Relaxed structures from a DFT study of interstitial F at the 30° Shockley partial in Ge (Fd-3m)

They can include metastable forms and reference structures, such as a clean host or a free molecule. Learned potentials proposed many of the starting structures, and made any amorphous part.

The defect in the perfect supercell (FGe576, charge -1), relaxed in r2SCAN:
577
Lattice="20.8635 -19.6703 0 20.8635 19.6703 0 0 0 16.0607" pbc="T T T"
Ge 20.865 -17.209 0
Ge 23.182 -16.39 0
Ge 16.227 -13.934 0
Ge 23.183 -13.932 0
Ge 18.545 -13.113 0
Ge 25.5 -13.112 0
Ge 11.591 -10.654 0
Ge 18.545 -10.655 0
Ge 25.501 -10.654 0
Ge 13.909 -9.835 0
Ge 20.863 -9.835 0
Ge 27.818 -9.834 -0.001
Ge 13.909 -7.376 0
Ge 20.863 -7.376 0
Ge 27.816 -7.374 0.003
Ge 9.272 -6.556 0
Ge 16.227 -6.556 0
Ge 23.181 -6.557 0
Ge 9.273 -4.098 0
Ge 16.228 -4.098 0
Ge 23.182 -4.099 0
Ge 30.131 -4.102 0.004
Ge 37.102 -4.083 0.018
Ge 4.634 -3.279 -0.001
Ge 11.591 -3.278 0
Ge 18.545 -3.278 0
Ge 25.5 -3.279 -0.001
Ge 32.443 -3.27 -0.001
Ge 4.636 -0.821 0
Ge 11.591 -0.82 0
Ge 18.546 -0.82 0
Ge 25.501 -0.82 0
Ge 32.457 -0.814 0.004
Ge 0 0.004 0
Ge 6.953 -0.001 0
Ge 13.909 0.001 0
Ge 20.864 0 0
Ge 27.82 -0.001 -0.001
Ge 6.954 2.457 0
Ge 13.91 2.459 0
Ge 20.864 2.458 0
Ge 27.819 2.458 0
Ge 34.77 2.461 0.003
Ge 9.271 3.277 0
Ge 16.227 3.281 -0.001
Ge 23.182 3.279 0
Ge 30.137 3.279 0
Ge 37.089 3.279 -0.001
Ge 9.271 5.734 0
Ge 16.227 5.739 -0.001
Ge 23.181 5.737 0
Ge 30.136 5.737 0
Ge 11.587 6.555 -0.001
Ge 18.547 6.555 0.004
Ge 25.499 6.558 0
Ge 32.454 6.558 0
Ge 18.544 9.011 0.007
Ge 25.499 9.016 0
Ge 13.903 9.828 0.011
Ge 20.861 9.837 0.001
Ge 27.817 9.836 0
Ge 13.898 12.279 0.017
Ge 20.867 12.296 0.006
Ge 27.818 12.294 0
Ge 23.184 13.113 0.004
Ge 23.18 15.572 -0.001
Ge 18.55 16.4 0.011
Ge 19.703 -16.392 2.007
Ge 19.704 -13.934 2.008
Ge 26.659 -13.933 2.008
Ge 15.067 -13.113 2.007
Ge 22.021 -13.113 2.008
Ge 15.068 -10.655 2.008
Ge 22.022 -10.655 2.008
Ge 28.978 -10.654 2.007
Ge 10.431 -9.834 2.007
Ge 17.386 -9.834 2.007
Ge 24.34 -9.835 2.008
Ge 10.432 -7.376 2.007
Ge 17.386 -7.376 2.007
Ge 24.338 -7.377 2.009
Ge 31.288 -7.373 2.007
Ge 12.75 -6.556 2.007
Ge 19.704 -6.557 2.007
Ge 26.655 -6.557 2.009
Ge 33.608 -6.566 2.015
Ge 5.795 -4.098 2.007
Ge 12.75 -4.098 2.007
Ge 19.705 -4.098 2.007
Ge 26.656 -4.098 2.01
Ge 33.619 -4.102 1.999
Ge 8.113 -3.278 2.007
Ge 15.068 -3.278 2.007
Ge 22.023 -3.279 2.007
Ge 28.974 -3.28 2.009
Ge 35.939 -3.269 2.015
Ge 1.158 -0.821 2.007
Ge 8.114 -0.82 2.007
Ge 15.069 -0.82 2.007
Ge 22.023 -0.821 2.007
Ge 28.979 -0.821 2.007
Ge 35.926 -0.813 2.008
Ge 3.476 -0.001 2.008
Ge 10.432 0 2.008
Ge 17.386 0.001 2.007
Ge 24.341 0 2.007
Ge 31.296 0.004 2.008
Ge 38.248 -0.001 2.006
Ge 3.477 2.458 2.008
Ge 10.433 2.459 2.008
Ge 17.387 2.459 2.007
Ge 24.341 2.458 2.007
Ge 31.294 2.461 2.01
Ge 38.248 2.457 2.007
Ge 5.795 3.278 2.008
Ge 12.751 3.28 2.008
Ge 19.706 3.276 2.009
Ge 26.659 3.278 2.007
Ge 33.612 3.283 2.009
Ge 12.751 5.738 2.007
Ge 19.706 5.733 2.01
Ge 26.659 5.737 2.007
Ge 33.612 5.74 2.009
Ge 8.113 6.558 2.007
Ge 15.071 6.555 2.01
Ge 22.023 6.558 2.008
Ge 28.977 6.557 2.007
Ge 15.075 9.011 2.01
Ge 22.021 9.016 2.008
Ge 28.977 9.016 2.007
Ge 10.432 9.837 2.006
Ge 17.391 9.842 2.015
Ge 24.34 9.835 2.008
Ge 17.379 12.299 1.991
Ge 24.344 12.294 2.01
Ge 19.7 13.107 2.015
Ge 26.661 13.114 2.009
Ge 19.71 15.568 2.01
Ge 22.025 16.39 2.011
Ge 20.862 -17.213 4.015
Ge 23.18 -16.392 4.015
Ge 16.226 -13.934 4.015
Ge 23.181 -13.934 4.015
Ge 18.544 -13.113 4.015
Ge 25.499 -13.113 4.015
Ge 11.59 -10.653 4.015
Ge 18.545 -10.655 4.015
Ge 25.5 -10.655 4.015
Ge 13.909 -9.834 4.015
Ge 20.862 -9.835 4.015
Ge 27.818 -9.835 4.015
Ge 13.909 -7.376 4.015
Ge 20.861 -7.376 4.016
Ge 27.815 -7.375 4.017
Ge 9.274 -6.556 4.015
Ge 16.227 -6.556 4.015
Ge 23.178 -6.557 4.015
Ge 30.132 -6.557 4.016
Ge 9.274 -4.098 4.015
Ge 16.227 -4.098 4.015
Ge 23.18 -4.098 4.016
Ge 30.138 -4.098 4.014
Ge 37.088 -4.103 4.018
Ge 4.638 -3.278 4.016
Ge 11.591 -3.278 4.015
Ge 18.545 -3.278 4.015
Ge 25.498 -3.278 4.016
Ge 32.46 -3.282 4.008
Ge 4.637 -0.82 4.015
Ge 11.592 -0.82 4.015
Ge 18.546 -0.82 4.015
Ge 25.5 -0.82 4.015
Ge 32.455 -0.822 4.014
Ge 39.406 -0.822 4.014
Ge 6.955 0 4.015
Ge 13.909 0 4.015
Ge 20.864 -0.002 4.015
Ge 27.819 -0.001 4.015
Ge 34.772 0.004 4.016
Ge 6.956 2.459 4.015
Ge 13.91 2.459 4.015
Ge 20.865 2.456 4.015
Ge 27.818 2.458 4.015
Ge 34.77 2.461 4.017
Ge 9.273 3.28 4.015
Ge 16.229 3.277 4.016
Ge 23.182 3.278 4.015
Ge 30.135 3.28 4.016
Ge 37.09 3.278 4.015
Ge 9.274 5.738 4.015
Ge 16.229 5.734 4.017
Ge 23.182 5.737 4.015
Ge 30.135 5.738 4.016
Ge 11.593 6.559 4.015
Ge 18.548 6.554 4.018
Ge 25.5 6.557 4.015
Ge 32.453 6.56 4.016
Ge 11.593 9.018 4.014
Ge 18.546 9.011 4.016
Ge 25.5 9.015 4.015
Ge 13.912 9.837 4.014
Ge 20.863 9.836 4.016
Ge 27.818 9.836 4.015
Ge 13.913 12.297 4.018
Ge 20.868 12.295 4.016
Ge 27.821 12.294 4.015
Ge 16.237 13.107 4.01
Ge 23.185 13.113 4.018
Ge 23.185 15.572 4.017
Ge 18.544 16.389 4.014
Ge 20.861 19.668 4.015
Ge 19.702 -16.393 6.023
Ge 19.703 -13.934 6.023
Ge 26.66 -13.933 6.023
Ge 15.067 -13.113 6.023
Ge 22.021 -13.114 6.023
Ge 15.068 -10.654 6.023
Ge 22.022 -10.655 6.023
Ge 28.979 -10.653 6.023
Ge 10.431 -9.833 6.023
Ge 17.385 -9.834 6.023
Ge 24.34 -9.835 6.023
Ge 10.433 -7.375 6.023
Ge 17.385 -7.376 6.023
Ge 24.337 -7.377 6.023
Ge 31.296 -7.374 6.022
Ge 12.751 -6.556 6.023
Ge 19.702 -6.556 6.023
Ge 26.654 -6.557 6.022
Ge 33.617 -6.558 6.022
Ge 5.799 -4.098 6.023
Ge 12.75 -4.098 6.023
Ge 19.703 -4.098 6.023
Ge 26.66 -4.098 6.022
Ge 33.613 -4.098 6.023
Ge 8.116 -3.278 6.023
Ge 15.068 -3.278 6.023
Ge 22.021 -3.279 6.023
Ge 28.98 -3.279 6.022
Ge 35.934 -3.282 6.023
Ge 1.158 -0.821 6.023
Ge 8.115 -0.82 6.023
Ge 15.069 -0.82 6.023
Ge 22.023 -0.821 6.023
Ge 28.978 -0.82 6.023
Ge 35.93 -0.822 6.023
Ge 3.476 -0.001 6.023
Ge 10.432 0.001 6.023
Ge 17.387 -0.001 6.023
Ge 24.341 0 6.022
Ge 31.297 -0.002 6.022
Ge 38.248 -0.003 6.023
Ge 3.477 2.458 6.023
Ge 10.433 2.459 6.023
Ge 17.388 2.456 6.023
Ge 24.341 2.458 6.023
Ge 31.295 2.457 6.023
Ge 38.248 2.456 6.023
Ge 5.795 3.279 6.023
Ge 12.751 3.28 6.023
Ge 19.706 3.275 6.023
Ge 26.659 3.278 6.023
Ge 33.611 3.283 6.023
Ge 12.752 5.739 6.023
Ge 19.707 5.732 6.023
Ge 26.659 5.737 6.023
Ge 33.612 5.74 6.023
Ge 8.114 6.558 6.023
Ge 15.07 6.559 6.023
Ge 22.024 6.557 6.023
Ge 28.976 6.559 6.023
Ge 15.069 9.018 6.022
Ge 22.023 9.015 6.023
Ge 28.977 9.017 6.023
Ge 10.434 9.837 6.023
Ge 17.389 9.837 6.022
Ge 24.341 9.835 6.023
Ge 17.383 12.297 6.023
Ge 24.346 12.294 6.023
Ge 19.704 13.111 6.023
Ge 26.663 13.114 6.023
Ge 19.703 15.571 6.023
Ge 22.022 16.39 6.023
Ge 20.862 -17.213 8.031
Ge 23.18 -16.392 8.03
Ge 16.226 -13.934 8.03
Ge 23.181 -13.934 8.03
Ge 18.544 -13.113 8.03
Ge 25.499 -13.113 8.03
Ge 11.59 -10.653 8.03
Ge 18.545 -10.655 8.03
Ge 25.5 -10.655 8.03
Ge 13.909 -9.834 8.03
Ge 20.862 -9.835 8.03
Ge 27.818 -9.835 8.03
Ge 13.909 -7.376 8.031
Ge 20.861 -7.376 8.03
Ge 27.815 -7.375 8.028
Ge 9.274 -6.556 8.031
Ge 16.227 -6.556 8.031
Ge 23.178 -6.557 8.03
Ge 30.132 -6.558 8.029
Ge 9.274 -4.098 8.031
Ge 16.227 -4.098 8.03
Ge 23.181 -4.098 8.03
Ge 30.138 -4.098 8.031
Ge 37.089 -4.103 8.027
Ge 4.638 -3.279 8.029
Ge 11.591 -3.278 8.031
Ge 18.545 -3.278 8.031
Ge 25.498 -3.278 8.029
Ge 32.459 -3.282 8.037
Ge 4.637 -0.82 8.03
Ge 11.592 -0.82 8.03
Ge 18.546 -0.82 8.031
Ge 25.5 -0.82 8.03
Ge 32.455 -0.822 8.031
Ge 39.407 -0.822 8.032
Ge -0.002 -0.002 8.031
Ge 6.955 0 8.03
Ge 13.909 0 8.03
Ge 20.864 -0.002 8.03
Ge 27.819 -0.001 8.031
Ge 34.771 0.004 8.029
Ge 6.956 2.459 8.03
Ge 13.91 2.459 8.03
Ge 20.865 2.456 8.03
Ge 27.818 2.458 8.03
Ge 34.77 2.461 8.028
Ge 9.273 3.28 8.03
Ge 16.229 3.277 8.029
Ge 23.182 3.278 8.03
Ge 30.135 3.28 8.029
Ge 37.09 3.278 8.031
Ge 9.274 5.738 8.03
Ge 16.229 5.734 8.029
Ge 23.182 5.737 8.031
Ge 30.135 5.738 8.029
Ge 11.592 6.559 8.031
Ge 18.548 6.554 8.028
Ge 25.5 6.557 8.03
Ge 32.453 6.56 8.03
Ge 11.593 9.018 8.031
Ge 18.546 9.011 8.029
Ge 25.5 9.015 8.031
Ge 13.912 9.837 8.031
Ge 20.863 9.836 8.03
Ge 27.818 9.836 8.03
Ge 13.913 12.297 8.027
Ge 20.868 12.295 8.03
Ge 27.821 12.294 8.03
Ge 16.237 13.107 8.036
Ge 23.185 13.113 8.028
Ge 23.185 15.572 8.029
Ge 18.544 16.389 8.032
Ge 19.703 -16.392 10.038
Ge 19.704 -13.934 10.038
Ge 26.66 -13.933 10.038
Ge 15.067 -13.113 10.038
Ge 22.022 -13.113 10.038
Ge 15.068 -10.655 10.038
Ge 22.023 -10.655 10.038
Ge 28.979 -10.654 10.038
Ge 10.431 -9.834 10.038
Ge 17.386 -9.834 10.038
Ge 24.34 -9.835 10.038
Ge 10.432 -7.376 10.039
Ge 17.386 -7.376 10.038
Ge 24.338 -7.377 10.037
Ge 31.288 -7.373 10.037
Ge 12.75 -6.556 10.039
Ge 19.704 -6.557 10.039
Ge 26.654 -6.557 10.036
Ge 33.608 -6.566 10.03
Ge 5.795 -4.098 10.039
Ge 12.75 -4.098 10.038
Ge 19.705 -4.098 10.038
Ge 26.656 -4.098 10.036
Ge 33.618 -4.101 10.046
Ge 8.113 -3.278 10.038
Ge 15.068 -3.278 10.038
Ge 22.023 -3.279 10.038
Ge 28.974 -3.28 10.037
Ge 35.938 -3.27 10.03
Ge 1.158 -0.821 10.039
Ge 8.114 -0.82 10.038
Ge 15.069 -0.82 10.038
Ge 22.023 -0.821 10.038
Ge 28.978 -0.821 10.038
Ge 35.926 -0.813 10.038
Ge 3.476 -0.001 10.038
Ge 10.432 0 10.038
Ge 17.386 0.001 10.038
Ge 24.341 0 10.038
Ge 31.295 0.004 10.037
Ge 38.248 -0.001 10.04
Ge 3.477 2.458 10.038
Ge 10.433 2.459 10.038
Ge 17.387 2.459 10.039
Ge 24.341 2.458 10.038
Ge 31.294 2.461 10.036
Ge 38.248 2.457 10.038
Ge 5.795 3.279 10.038
Ge 12.75 3.28 10.038
Ge 19.706 3.276 10.037
Ge 26.659 3.278 10.038
Ge 33.612 3.282 10.036
Ge 12.751 5.738 10.039
Ge 19.706 5.733 10.036
Ge 26.659 5.737 10.038
Ge 33.612 5.74 10.037
Ge 8.114 6.558 10.038
Ge 15.071 6.555 10.035
Ge 22.023 6.558 10.037
Ge 28.977 6.557 10.038
Ge 15.075 9.011 10.036
Ge 22.022 9.016 10.038
Ge 28.977 9.016 10.038
Ge 10.432 9.837 10.039
Ge 17.391 9.842 10.031
Ge 24.34 9.835 10.037
Ge 24.345 12.294 10.037
Ge 19.699 13.107 10.031
Ge 26.661 13.114 10.037
Ge 19.711 15.568 10.036
Ge 22.025 16.39 10.035
Ge 17.379 12.299 10.055
Ge 20.866 -17.209 12.046
Ge 23.182 -16.39 12.045
Ge 16.227 -13.934 12.045
Ge 23.183 -13.932 12.045
Ge 18.545 -13.113 12.046
Ge 25.5 -13.112 12.045
Ge 11.591 -10.654 12.046
Ge 18.546 -10.655 12.045
Ge 25.501 -10.654 12.045
Ge 13.909 -9.835 12.046
Ge 20.863 -9.835 12.046
Ge 27.818 -9.834 12.046
Ge 13.909 -7.376 12.046
Ge 20.864 -7.376 12.046
Ge 27.816 -7.374 12.042
Ge 9.272 -6.556 12.046
Ge 16.227 -6.556 12.046
Ge 23.181 -6.557 12.046
Ge 9.273 -4.098 12.046
Ge 16.227 -4.098 12.046
Ge 23.182 -4.099 12.045
Ge 30.131 -4.103 12.041
Ge 37.102 -4.083 12.027
Ge 4.634 -3.279 12.046
Ge 11.591 -3.278 12.046
Ge 18.545 -3.278 12.046
Ge 25.5 -3.279 12.046
Ge 32.442 -3.27 12.046
Ge 4.636 -0.821 12.046
Ge 11.591 -0.82 12.046
Ge 18.546 -0.82 12.046
Ge 25.501 -0.82 12.045
Ge 32.457 -0.814 12.041
Ge 39.411 -0.814 12.05
Ge 0 0.004 12.046
Ge 6.953 -0.001 12.046
Ge 13.909 0.001 12.046
Ge 20.864 0 12.046
Ge 27.82 -0.001 12.046
Ge 6.954 2.457 12.046
Ge 13.91 2.459 12.046
Ge 20.864 2.458 12.046
Ge 27.819 2.458 12.046
Ge 34.77 2.461 12.042
Ge 9.271 3.277 12.046
Ge 16.227 3.281 12.046
Ge 23.182 3.279 12.046
Ge 30.137 3.279 12.046
Ge 37.089 3.279 12.046
Ge 9.271 5.734 12.046
Ge 16.227 5.739 12.047
Ge 23.181 5.737 12.046
Ge 30.136 5.737 12.046
Ge 11.588 6.555 12.046
Ge 18.547 6.555 12.042
Ge 25.499 6.558 12.046
Ge 32.454 6.558 12.046
Ge 11.586 9.011 12.049
Ge 18.544 9.011 12.04
Ge 25.499 9.016 12.046
Ge 13.903 9.828 12.034
Ge 20.861 9.837 12.044
Ge 27.817 9.836 12.046
Ge 13.898 12.279 12.026
Ge 20.867 12.297 12.04
Ge 27.818 12.294 12.046
Ge 23.184 13.113 12.042
Ge 23.18 15.572 12.047
Ge 18.55 16.4 12.035
Ge 30.132 -6.563 12.053
Ge 34.777 0.006 12.054
Ge 16.212 13.124 12.072
Ge 19.705 -16.388 14.053
Ge 19.706 -13.931 14.053
Ge 26.657 -13.936 14.053
Ge 15.067 -13.113 14.053
Ge 22.023 -13.111 14.053
Ge 15.068 -10.655 14.053
Ge 22.024 -10.654 14.053
Ge 28.976 -10.659 14.053
Ge 10.431 -9.834 14.053
Ge 17.386 -9.835 14.053
Ge 24.341 -9.834 14.053
Ge 31.287 -9.828 14.053
Ge 10.432 -7.376 14.053
Ge 17.386 -7.377 14.053
Ge 24.342 -7.376 14.053
Ge 31.311 -7.372 14.053
Ge 12.75 -6.556 14.053
Ge 19.704 -6.557 14.053
Ge 26.659 -6.558 14.053
Ge 33.643 -6.547 14.052
Ge 5.795 -4.098 14.053
Ge 12.75 -4.098 14.053
Ge 19.705 -4.098 14.053
Ge 26.661 -4.098 14.053
Ge 33.591 -4.083 14.053
Ge 8.113 -3.278 14.053
Ge 15.068 -3.278 14.053
Ge 22.023 -3.279 14.053
Ge 28.979 -3.281 14.053
Ge 35.932 -3.313 14.053
Ge 1.157 -0.822 14.053
Ge 8.114 -0.82 14.053
Ge 15.069 -0.82 14.053
Ge 22.023 -0.821 14.053
Ge 28.98 -0.822 14.053
Ge 35.931 -0.838 14.053
Ge 3.474 -0.002 14.053
Ge 10.432 0.001 14.053
Ge 17.387 0.001 14.053
Ge 24.341 0 14.053
Ge 31.298 -0.001 14.053
Ge 38.239 0.005 14.053
Ge 3.476 2.457 14.053
Ge 10.433 2.459 14.053
Ge 17.387 2.459 14.053
Ge 24.341 2.458 14.053
Ge 31.296 2.457 14.053
Ge 38.253 2.46 14.053
Ge 5.793 3.277 14.053
Ge 12.751 3.281 14.053
Ge 19.705 3.279 14.053
Ge 26.659 3.278 14.053
Ge 33.614 3.279 14.053
Ge 12.752 5.739 14.053
Ge 19.703 5.737 14.053
Ge 26.659 5.737 14.053
Ge 33.613 5.737 14.053
Ge 8.111 6.554 14.053
Ge 15.068 6.567 14.053
Ge 22.022 6.559 14.053
Ge 28.977 6.558 14.053
Ge 15.068 9.027 14.053
Ge 22.02 9.017 14.053
Ge 28.977 9.016 14.053
Ge 17.399 9.828 14.053
Ge 24.339 9.836 14.053
Ge 17.407 12.279 14.053
Ge 24.34 12.295 14.053
Ge 19.715 13.104 14.053
Ge 26.658 13.114 14.053
F 15.066 13.936 14.051
Ge 19.693 15.568 14.053
Ge 22.012 16.388 14.053
Ge 16.213 13.123 16.035
Ge 30.133 -6.563 16.052
Ge 39.411 -0.814 16.057
Ge 34.777 0.006 16.052
Ge 11.587 9.011 16.057
